Relaxed point defects in Sb3AsS6 (Pmc21)

Each is one defect in a periodic cell, named by the atoms that it adds and removes. Nearby atoms may have rearranged, and its site needn't be the most stable one. Unless it was free, the lattice is the bulk crystal's, which may come from another functional.

S in place of one Sb atom (As6S37Sb17, charge +1), relaxed in r2SCAN+rVV10:
60
Lattice="0 -11.0605 0 -11.2973 0 0 0 0 -11.5285" pbc="T T T"
S -0.008 -4.257 -11.456
S -7.511 -4.167 -11.375
S -3.784 -4.169 -11.372
S -11.277 -10.208 -10.928
S -5.635 -9.006 -10.573
S -1.592 -9.002 -10.475
S -9.663 -8.998 -10.444
Sb -9.363 -2.582 -10.284
Sb -1.934 -2.588 -10.287
Sb -5.643 -2.396 -10.174
S -7.589 -0.7 -9.558
S -3.7 -0.698 -9.546
S -11.29 -0.639 -9.466
S -9.417 -6.087 -8.627
S -5.64 -6.12 -8.624
S -1.862 -6.085 -8.63
Sb -7.523 -7.914 -7.891
Sb -3.756 -7.912 -7.891
Sb -11.29 -7.867 -7.844
S -7.509 -3.476 -7.61
S -3.752 -3.477 -7.61
S -11.28 -3.444 -7.607
S -5.645 -9.571 -6.769
As -5.632 -4.767 -6.794
As -9.404 -4.737 -6.802
As -1.859 -4.738 -6.803
S -9.413 -9.59 -6.736
S -1.883 -9.595 -6.737
Sb -7.544 -0.899 -5.773
Sb -3.793 -0.901 -5.772
Sb -0.021 -0.861 -5.752
S -7.539 -6.809 -5.691
S -3.759 -6.81 -5.692
S -0.002 -6.792 -5.62
S -9.429 -2.161 -4.695
S -5.673 -2.189 -4.7
S -1.913 -2.161 -4.69
Sb -9.422 -8.57 -4.48
Sb -5.654 -8.563 -4.492
Sb -1.885 -8.574 -4.48
S -7.52 -10.342 -3.82
S -3.793 -10.345 -3.819
S -0.006 -10.335 -3.788
S -5.659 -4.973 -2.771
S -9.384 -4.913 -2.839
S -1.926 -4.916 -2.833
Sb -7.567 -3.16 -2.119
Sb -3.737 -3.151 -2.11
Sb -0.004 -3.078 -2.113
S -0.004 -7.537 -1.865
S -7.581 -7.599 -1.754
S -3.761 -7.607 -1.774
As -5.666 -6.374 -0.973
As -9.478 -6.289 -1.02
As -1.85 -6.304 -1.027
S -9.446 -1.461 -0.968
S -1.856 -1.451 -0.971
S -5.644 -1.279 -0.894
Sb -7.536 -10.313 -0.08
Sb -3.74 -10.335 -0.084

S in place of one Sb atom (As6S37Sb17, charge -1), loosely relaxed in r2SCAN+rVV10:
60
Lattice="0 -11.0605 0 -11.2973 0 0 0 0 -11.5285" pbc="T T T"
S -0.033 -4.363 -11.461
S -3.874 -4.349 -11.448
S -7.616 -4.229 -11.399
S -0.335 -10.29 -10.944
S -5.533 -8.946 -10.469
S -1.858 -9.053 -10.375
S -8.984 -8.452 -10.316
Sb -1.906 -2.646 -10.279
Sb -9.338 -2.515 -10.328
Sb -5.668 -2.46 -10.256
S -3.77 -0.794 -9.614
S -7.587 -0.714 -9.613
S -0.185 -0.724 -9.529
S -1.878 -6.051 -8.591
S -5.632 -6.036 -8.641
S -9.406 -6.027 -8.528
Sb -7.616 -7.854 -8
Sb -3.8 -7.883 -7.851
Sb -0.021 -7.859 -7.888
S -3.723 -3.454 -7.554
S -11.267 -3.438 -7.555
S -7.535 -3.459 -7.547
S -9.408 -9.527 -6.788
As -5.644 -4.78 -6.774
As -1.868 -4.698 -6.758
S -5.609 -9.601 -6.744
S -1.879 -9.546 -6.743
As -9.378 -4.695 -6.674
Sb -3.784 -0.859 -5.775
Sb -7.545 -0.845 -5.801
S -3.787 -6.771 -5.662
S -0.004 -6.792 -5.663
Sb -0.027 -0.866 -5.744
S -7.521 -6.767 -5.616
S -1.898 -2.152 -4.672
S -9.424 -2.114 -4.678
S -5.679 -2.12 -4.701
Sb -9.366 -8.469 -4.527
Sb -5.653 -8.517 -4.519
Sb -1.848 -8.61 -4.442
S -7.536 -10.298 -3.86
S -11.293 -10.319 -3.801
S -3.749 -10.339 -3.811
S -9.432 -5.016 -2.842
S -5.705 -5.016 -2.83
S -1.918 -5.039 -2.843
Sb -7.635 -3.19 -2.132
Sb -3.812 -3.189 -2.11
Sb -0.036 -3.212 -2.134
S -7.578 -7.633 -1.87
S -3.79 -7.644 -1.784
S -11.293 -7.677 -1.731
As -9.42 -6.403 -0.974
As -5.596 -6.353 -1.012
As -1.796 -6.337 -1.003
S -1.925 -1.625 -1.001
S -9.51 -1.498 -1.031
S -5.676 -1.497 -1.002
Sb -3.744 -10.24 -0.052
Sb -7.579 -9.943 -0.001

S in place of one Sb atom (As6S37Sb17, charge -3), loosely relaxed in r2SCAN+rVV10:
60
Lattice="0 -11.0605 0 -11.2973 0 0 0 0 -11.5285" pbc="T T T"
S -3.779 -4.318 -11.452
S -11.238 -4.23 -11.399
S -5.591 -8.893 -10.665
S -0.498 -8.762 -10.406
S -8.997 -8.492 -10.364
S -2.551 -8.433 -10.425
Sb -5.534 -2.399 -10.277
Sb -1.694 -2.541 -10.244
Sb -9.379 -2.412 -10.181
S -11.176 -0.882 -9.591
S -3.694 -0.686 -9.58
S -7.506 -0.626 -9.605
S -5.666 -6.081 -8.555
S -1.987 -6.19 -8.48
S -9.371 -6.058 -8.507
Sb -0.081 -8.008 -7.99
Sb -7.622 -7.872 -7.9
Sb -3.84 -7.995 -7.795
S -3.66 -3.491 -7.601
S -7.133 -3.258 -7.636
S -0.119 -3.675 -7.448
S -1.86 -9.647 -6.873
S -9.444 -9.728 -6.778
As -5.608 -4.6 -6.788
S -5.679 -9.748 -6.646
As -1.959 -4.832 -6.633
As -9.802 -5.093 -6.487
Sb -7.511 -1.004 -5.909
Sb -11.296 -0.92 -5.752
Sb -3.75 -0.901 -5.829
S -7.544 -6.929 -5.532
S -3.83 -6.949 -5.514
S -11.221 -6.565 -5.511
S -9.381 -2.252 -4.764
S -1.91 -2.226 -4.708
S -5.607 -2.107 -4.668
Sb -9.474 -8.755 -4.496
Sb -5.829 -8.605 -4.463
Sb -2.077 -8.601 -4.424
S -0.013 -10.511 -3.773
S -7.599 -10.439 -3.813
S -3.714 -10.42 -3.828
S -5.603 -5.006 -2.953
S -1.8 -4.935 -2.885
S -9.414 -4.945 -2.848
Sb -7.564 -3.17 -2.216
S -3.323 -7.789 -2.123
Sb -11.257 -3.166 -2.124
Sb -3.681 -3.157 -2.074
S -11.171 -7.695 -1.979
S -7.628 -7.543 -1.894
As -1.756 -6.493 -1.19
As -9.468 -6.444 -1.035
As -5.892 -6.051 -1.014
S -9.285 -1.593 -0.994
S -5.631 -1.467 -1.046
S -1.828 -1.517 -0.972
Sb -3.75 -10.234 -0.103
S -7.352 -4.479 -0.063
Sb -7.609 -10.024 -0.037

S in place of one Sb atom (As6S37Sb17, charge -5), loosely relaxed in r2SCAN+rVV10:
60
Lattice="0 -11.0605 0 -11.2973 0 0 0 0 -11.5285" pbc="T T T"
S -7.57 -4.068 -11.361
S -11.258 -4.091 -11.34
S -3.763 -3.924 -11.288
S -9.401 -8.72 -10.643
S -5.63 -8.873 -10.435
S -1.913 -8.854 -10.421
Sb -5.676 -2.368 -10.196
Sb -9.451 -2.317 -10.231
Sb -1.861 -2.314 -10.186
S -3.761 -0.564 -9.553
S -11.26 -0.488 -9.604
S -7.575 -0.51 -9.583
S -9.403 -6.226 -8.688
S -5.629 -6.163 -8.706
S -1.886 -6.151 -8.676
Sb -3.753 -7.816 -7.869
Sb -11.188 -8.124 -7.822
Sb -7.623 -8.133 -7.833
S -3.69 -3.454 -7.81
S -11.231 -3.575 -7.691
S -7.58 -3.583 -7.701
As -9.417 -4.879 -6.875
S -5.669 -9.677 -6.78
S -1.832 -9.673 -6.78
As -5.931 -5.026 -6.788
As -1.615 -4.994 -6.764
S -9.398 -9.474 -6.613
Sb -3.777 -1.579 -6.244
S -7.449 -6.622 -5.847
S -0.054 -6.625 -5.838
Sb -0.073 -0.896 -5.759
S -3.753 -6.823 -5.666
Sb -7.473 -0.914 -5.743
S -5.635 -2.457 -4.836
S -1.921 -2.411 -4.825
S -9.43 -2.173 -4.762
Sb -5.657 -8.875 -4.432
Sb -1.821 -8.864 -4.41
S -3.747 -10.367 -3.781
S -7.321 -10.656 -3.721
S -0.19 -10.662 -3.716
S -9.442 -8.289 -3.156
S -9.389 -4.794 -2.938
S -1.965 -4.87 -2.591
S -5.595 -4.807 -2.626
Sb -7.588 -3.079 -2.078
Sb -0.001 -3.144 -2.055
Sb -3.769 -2.972 -2.043
S -0.59 -7.631 -1.78
S -7.038 -7.54 -1.808
S -3.852 -7.448 -1.693
As -9.341 -6.845 -1.605
S -9.434 -1.332 -0.989
S -5.678 -1.276 -0.914
S -1.842 -1.273 -0.936
As -2.069 -6.355 -0.753
As -5.56 -6.218 -0.774
Sb -0.024 -9.966 -0.163
Sb -7.503 -10.059 -0.099
Sb -3.758 -10.127 -0.037

S in place of one Sb atom (As6S37Sb17, charge -2, atomic moments summing to 0.7 μB), loosely relaxed in r2SCAN+rVV10:
60
Lattice="0 -11.0605 0 -11.2973 0 0 0 0 -11.5285" pbc="T T T"
S -3.778 -4.308 -11.46
S -11.241 -4.224 -11.406
S -5.568 -8.89 -10.657
S -0.487 -8.751 -10.462
S -2.487 -8.462 -10.452
S -8.995 -8.485 -10.367
Sb -1.687 -2.527 -10.251
Sb -5.544 -2.396 -10.291
Sb -9.385 -2.384 -10.184
S -11.183 -0.858 -9.571
S -3.696 -0.684 -9.591
S -7.503 -0.619 -9.61
S -1.962 -6.189 -8.484
S -9.403 -6.096 -8.498
S -5.666 -6.095 -8.537
Sb -0.074 -7.97 -7.882
Sb -7.61 -7.901 -7.883
Sb -3.849 -7.99 -7.784
S -3.671 -3.492 -7.619
S -7.16 -3.301 -7.635
S -0.114 -3.658 -7.459
S -9.467 -9.691 -6.776
S -1.844 -9.617 -6.839
As -5.611 -4.617 -6.771
S -5.667 -9.714 -6.665
As -1.975 -4.797 -6.657
As -9.8 -5.071 -6.509
Sb -7.511 -1.059 -5.949
Sb -3.741 -0.908 -5.834
Sb -0.005 -0.929 -5.754
S -11.23 -6.632 -5.606
S -3.81 -6.958 -5.521
S -7.553 -6.929 -5.53
S -9.378 -2.262 -4.778
S -1.914 -2.233 -4.715
S -5.606 -2.11 -4.685
Sb -5.827 -8.583 -4.468
Sb -9.442 -8.798 -4.449
Sb -2.073 -8.627 -4.369
S -0.001 -10.533 -3.758
S -7.59 -10.449 -3.84
S -3.729 -10.425 -3.825
S -5.603 -5.008 -2.958
S -1.793 -4.938 -2.913
S -9.436 -4.96 -2.844
Sb -7.57 -3.187 -2.22
S -3.337 -7.782 -2.091
Sb -3.69 -3.154 -2.085
Sb -11.255 -3.148 -2.116
S -11.194 -7.699 -1.882
S -7.627 -7.535 -1.884
As -1.79 -6.431 -1.191
S -5.629 -1.462 -1.055
As -9.457 -6.425 -0.999
As -5.885 -6.049 -1.014
S -9.281 -1.586 -1.007
S -1.833 -1.505 -0.979
Sb -3.77 -10.272 -0.121
S -7.359 -4.476 -0.062
Sb -7.593 -10.001 -0.04

S in place of one Sb atom (As6S37Sb17, charge -4, atomic moments summing to 0.7 μB), loosely relaxed in r2SCAN+rVV10:
60
Lattice="0 -11.0605 0 -11.2973 0 0 0 0 -11.5285" pbc="T T T"
S -11.254 -4.153 -11.367
S -7.558 -4.144 -11.399
S -3.747 -4.015 -11.366
S -9.378 -8.781 -10.59
S -5.619 -8.887 -10.437
S -1.905 -8.905 -10.397
Sb -9.427 -2.383 -10.24
Sb -5.65 -2.442 -10.213
Sb -1.843 -2.391 -10.203
S -11.255 -0.578 -9.588
S -7.537 -0.592 -9.578
S -3.764 -0.635 -9.605
S -9.415 -6.197 -8.688
S -5.637 -6.113 -8.699
S -1.897 -6.102 -8.683
Sb -3.765 -7.766 -7.894
Sb -11.204 -8.085 -7.818
Sb -7.641 -8.11 -7.833
S -3.702 -3.417 -7.769
S -7.589 -3.552 -7.672
S -11.237 -3.544 -7.666
As -9.426 -4.851 -6.871
S -5.683 -9.659 -6.792
S -1.847 -9.656 -6.773
As -5.938 -5.003 -6.763
As -1.638 -4.96 -6.757
S -9.413 -9.425 -6.604
Sb -3.789 -1.495 -6.242
S -7.46 -6.613 -5.843
S -0.072 -6.609 -5.833
S -3.759 -6.793 -5.681
Sb -7.521 -0.853 -5.708
Sb -0.061 -0.87 -5.743
S -5.66 -2.34 -4.807
S -1.93 -2.333 -4.814
S -9.441 -2.16 -4.705
Sb -5.647 -8.823 -4.465
Sb -1.871 -8.835 -4.427
S -3.774 -10.365 -3.806
S -0.187 -10.583 -3.721
S -7.402 -10.513 -3.713
S -9.595 -8.327 -2.878
S -9.37 -4.902 -2.918
S -1.922 -4.888 -2.72
S -5.589 -4.82 -2.725
Sb -11.274 -3.161 -2.066
Sb -7.563 -3.113 -2.097
Sb -3.759 -2.954 -2.079
S -7.064 -7.569 -1.829
S -3.824 -7.466 -1.752
S -0.501 -7.713 -1.715
As -9.258 -6.723 -1.412
S -9.416 -1.379 -0.99
S -5.668 -1.356 -0.955
S -1.824 -1.345 -0.962
As -2.044 -6.278 -0.893
As -5.552 -6.197 -0.881
Sb -7.49 -10.118 -0.058
Sb -0.004 -10.026 -0.112
Sb -3.745 -10.124 -0.037

S in place of one As atom (As5S37Sb18, charge +1), loosely relaxed in r2SCAN+rVV10:
60
Lattice="0 -11.0605 0 -11.2973 0 0 0 0 -11.5285" pbc="T T T"
Sb -11.282 -10.168 -11.517
Sb -7.529 -10.155 -11.518
S -7.514 -4.214 -11.363
S -0.019 -4.203 -11.36
S -5.665 -8.831 -10.488
S -1.842 -8.838 -10.489
S -9.413 -8.977 -10.384
Sb -9.414 -2.625 -10.244
Sb -5.692 -2.401 -10.179
Sb -1.851 -2.393 -10.164
S -7.492 -0.73 -9.56
S -0.041 -0.734 -9.551
S -3.765 -0.616 -9.552
S -9.397 -6.089 -8.608
S -5.617 -6.096 -8.579
S -1.88 -6.097 -8.577
Sb -11.277 -7.909 -7.863
Sb -7.516 -7.905 -7.866
Sb -3.747 -7.898 -7.871
S -7.475 -3.485 -7.562
S -3.74 -3.472 -7.551
S -0.001 -3.488 -7.559
S -9.402 -9.635 -6.773
As -9.387 -4.788 -6.765
S -5.655 -9.595 -6.733
S -1.855 -9.595 -6.735
As -5.622 -4.751 -6.745
As -1.861 -4.754 -6.742
Sb -3.778 -0.916 -5.776
S -11.278 -6.81 -5.658
S -7.536 -6.812 -5.657
Sb -7.555 -0.912 -5.739
Sb -0.001 -0.913 -5.733
S -3.758 -6.85 -5.632
S -9.427 -2.215 -4.658
S -5.647 -2.176 -4.666
S -1.917 -2.175 -4.662
Sb -9.407 -8.625 -4.49
Sb -5.648 -8.575 -4.485
Sb -1.879 -8.578 -4.485
S -7.531 -10.374 -3.786
S 0 -10.372 -3.786
S -3.767 -10.33 -3.818
S -5.692 -4.952 -2.851
S -9.435 -4.977 -2.844
S -1.849 -4.945 -2.844
Sb -3.771 -3.158 -2.202
Sb -7.517 -3.101 -2.044
Sb -0.023 -3.101 -2.045
S -11.098 -7.591 -1.868
S -7.828 -7.6 -1.843
S -3.755 -7.499 -1.759
S -9.448 -6.458 -1.336
S -5.599 -1.501 -0.977
S -1.952 -1.51 -0.966
As -5.482 -6.115 -0.931
As -2.016 -6.147 -0.939
S -9.413 -1.468 -0.916
Sb -3.756 -10.104 0.001
S -3.78 -4.506 -0.03

S in place of one As atom (As5S37Sb18, charge -1), relaxed in r2SCAN+rVV10:
60
Lattice="0 -11.0605 0 -11.2973 0 0 0 0 -11.5285" pbc="T T T"
Sb -11.25 -10.192 -11.489
Sb -3.753 -10.144 -11.487
S -7.575 -4.195 -11.266
S -3.767 -4.096 -11.323
S -0.018 -4.062 -11.301
S -9.404 -8.748 -10.554
S -1.865 -8.845 -10.484
S -5.627 -8.813 -10.395
Sb -9.412 -2.428 -10.163
Sb -5.714 -2.417 -10.167
Sb -1.896 -2.447 -10.201
S -11.291 -0.608 -9.5
S -7.537 -0.61 -9.519
S -3.807 -0.625 -9.53
S -9.404 -6.083 -8.583
S -5.649 -6.107 -8.565
S -1.865 -6.074 -8.622
Sb -11.272 -7.861 -7.934
Sb -7.489 -7.942 -7.878
Sb -3.768 -7.939 -7.878
S -7.512 -3.503 -7.561
S -3.783 -3.508 -7.57
S -11.26 -3.487 -7.546
S -9.428 -9.605 -6.774
S -5.637 -9.626 -6.83
S -1.893 -9.641 -6.806
As -1.907 -4.803 -6.755
As -9.421 -4.767 -6.735
As -5.629 -4.774 -6.726
Sb -7.559 -0.964 -5.838
Sb -0.028 -0.968 -5.795
Sb -3.802 -0.915 -5.782
S -3.724 -6.793 -5.689
S -0.009 -6.827 -5.688
S -7.539 -6.865 -5.64
S -9.432 -2.182 -4.671
S -5.694 -2.184 -4.694
S -1.922 -2.198 -4.705
Sb -1.923 -8.637 -4.555
Sb -9.445 -8.602 -4.522
Sb -5.712 -8.617 -4.462
S -7.546 -10.373 -3.876
S -3.775 -10.405 -3.804
S -0.022 -10.383 -3.844
S -9.579 -5.016 -2.788
S -5.622 -4.917 -2.745
S -1.912 -4.832 -2.735
S -6.918 -7.898 -1.984
Sb -11.271 -3.056 -2.011
Sb -3.778 -3.098 -2.046
S -0.22 -7.522 -1.914
Sb -7.494 -3.167 -1.944
S -3.602 -7.56 -1.844
S -9.818 -6.528 -1.397
As -5.533 -6.495 -1.019
As -1.951 -6.25 -0.938
S -9.389 -1.389 -0.9
S -5.733 -1.438 -0.945
S -1.918 -1.328 -0.896
Sb -7.486 -10.055 -0.014

S in place of one As atom (As5S37Sb18, charge -3), loosely relaxed in r2SCAN+rVV10:
60
Lattice="0 -11.0605 0 -11.2973 0 0 0 0 -11.5285" pbc="T T T"
Sb -3.74 -10.172 -11.5
S -3.752 -4.085 -11.287
S -7.499 -4.006 -11.283
S -0.041 -3.978 -11.265
S -9.401 -8.717 -10.552
S -5.659 -8.761 -10.45
S -1.849 -8.792 -10.431
Sb -9.403 -2.352 -10.175
Sb -5.669 -2.353 -10.187
Sb -1.829 -2.347 -10.159
S -11.272 -0.554 -9.479
S -7.527 -0.546 -9.515
S -3.772 -0.532 -9.474
S -5.684 -6.129 -8.602
S -1.832 -6.128 -8.613
S -9.4 -6.113 -8.547
Sb -3.776 -8.052 -7.891
Sb -7.516 -7.942 -7.888
Sb -0.015 -7.931 -7.889
S -3.754 -3.578 -7.576
S -11.201 -3.476 -7.583
S -7.594 -3.463 -7.599
S -1.935 -9.679 -6.862
S -5.601 -9.664 -6.847
As -9.386 -4.686 -6.762
S -9.413 -9.612 -6.745
As -5.517 -4.903 -6.726
As -1.966 -4.899 -6.737
Sb -7.543 -1.012 -5.918
Sb -0.045 -1.025 -5.934
S -3.763 -6.65 -5.788
Sb -3.796 -0.868 -5.777
S -7.51 -6.927 -5.606
S -0.037 -6.914 -5.616
S -5.695 -2.21 -4.762
S -1.898 -2.22 -4.77
S -9.442 -2.136 -4.702
Sb -9.443 -8.579 -4.494
Sb -5.711 -8.665 -4.395
Sb -1.875 -8.707 -4.412
S -7.517 -10.402 -3.91
S -0.04 -10.425 -3.932
S -3.77 -10.516 -3.715
S -5.681 -4.854 -2.769
S -1.825 -4.898 -2.754
S -9.456 -4.948 -2.547
S -0.7 -8.11 -2.083
S -6.936 -7.951 -2.099
Sb -11.275 -3.088 -2.021
Sb -7.61 -3.095 -2.018
Sb -3.781 -3.113 -1.992
S -3.78 -7.501 -1.816
As -1.843 -6.497 -1.05
As -5.67 -6.441 -1.059
S -9.532 -6.251 -1.053
S -9.408 -1.295 -0.914
S -5.583 -1.28 -0.896
S -1.935 -1.246 -0.853
Sb -11.286 -10.09 -0.005
Sb -7.504 -10.054 -0.012

S in place of one As atom (As5S37Sb18, charge -2, atomic moments summing to 0.6 μB), loosely relaxed in r2SCAN+rVV10:
60
Lattice="0 -11.0605 0 -11.2973 0 0 0 0 -11.5285" pbc="T T T"
Sb -3.747 -10.149 -11.473
Sb -0.01 -10.065 -11.524
S -11.268 -4.11 -11.294
S -3.787 -4.098 -11.307
S -7.527 -4.011 -11.318
S -9.412 -8.692 -10.6
S -5.64 -8.824 -10.445
S -1.879 -8.797 -10.387
Sb -9.394 -2.377 -10.17
Sb -5.662 -2.402 -10.193
Sb -1.824 -2.418 -10.175
S -11.295 -0.585 -9.506
S -7.543 -0.564 -9.515
S -3.727 -0.609 -9.501
S -5.686 -6.109 -8.602
S -1.83 -6.12 -8.579
S -9.406 -6.109 -8.517
Sb -3.751 -7.997 -7.87
Sb -7.527 -7.915 -7.868
Sb -0.007 -7.94 -7.852
S -3.732 -3.563 -7.555
S -11.222 -3.466 -7.572
S -7.619 -3.444 -7.584
S -5.594 -9.65 -6.811
S -1.936 -9.643 -6.815
S -9.414 -9.614 -6.731
As -5.5 -4.893 -6.719
As -1.942 -4.867 -6.712
As -9.397 -4.663 -6.738
Sb -7.542 -1.009 -5.908
Sb -0.046 -0.999 -5.887
S -3.784 -6.637 -5.757
Sb -3.785 -0.879 -5.739
S -7.505 -6.919 -5.595
S -0.03 -6.909 -5.585
S -5.695 -2.216 -4.749
S -1.885 -2.221 -4.719
S -9.442 -2.118 -4.69
Sb -9.432 -8.586 -4.476
Sb -5.706 -8.69 -4.428
Sb -1.857 -8.673 -4.392
S -7.516 -10.408 -3.883
S -0.047 -10.403 -3.883
S -3.772 -10.502 -3.706
S -9.35 -4.864 -2.806
S -5.695 -4.847 -2.763
S -1.891 -4.909 -2.744
S -7.047 -7.856 -2.056
S -0.687 -7.991 -2.001
Sb -3.789 -3.134 -2.033
Sb -0.033 -3.084 -1.977
Sb -7.582 -3.01 -2.025
S -3.855 -7.53 -1.818
S -9.254 -6.357 -1.492
As -1.967 -6.474 -1.014
As -5.692 -6.401 -1.04
S -1.87 -1.384 -0.913
S -9.445 -1.318 -0.923
S -5.587 -1.287 -0.882
Sb -7.528 -10.105 -0.005
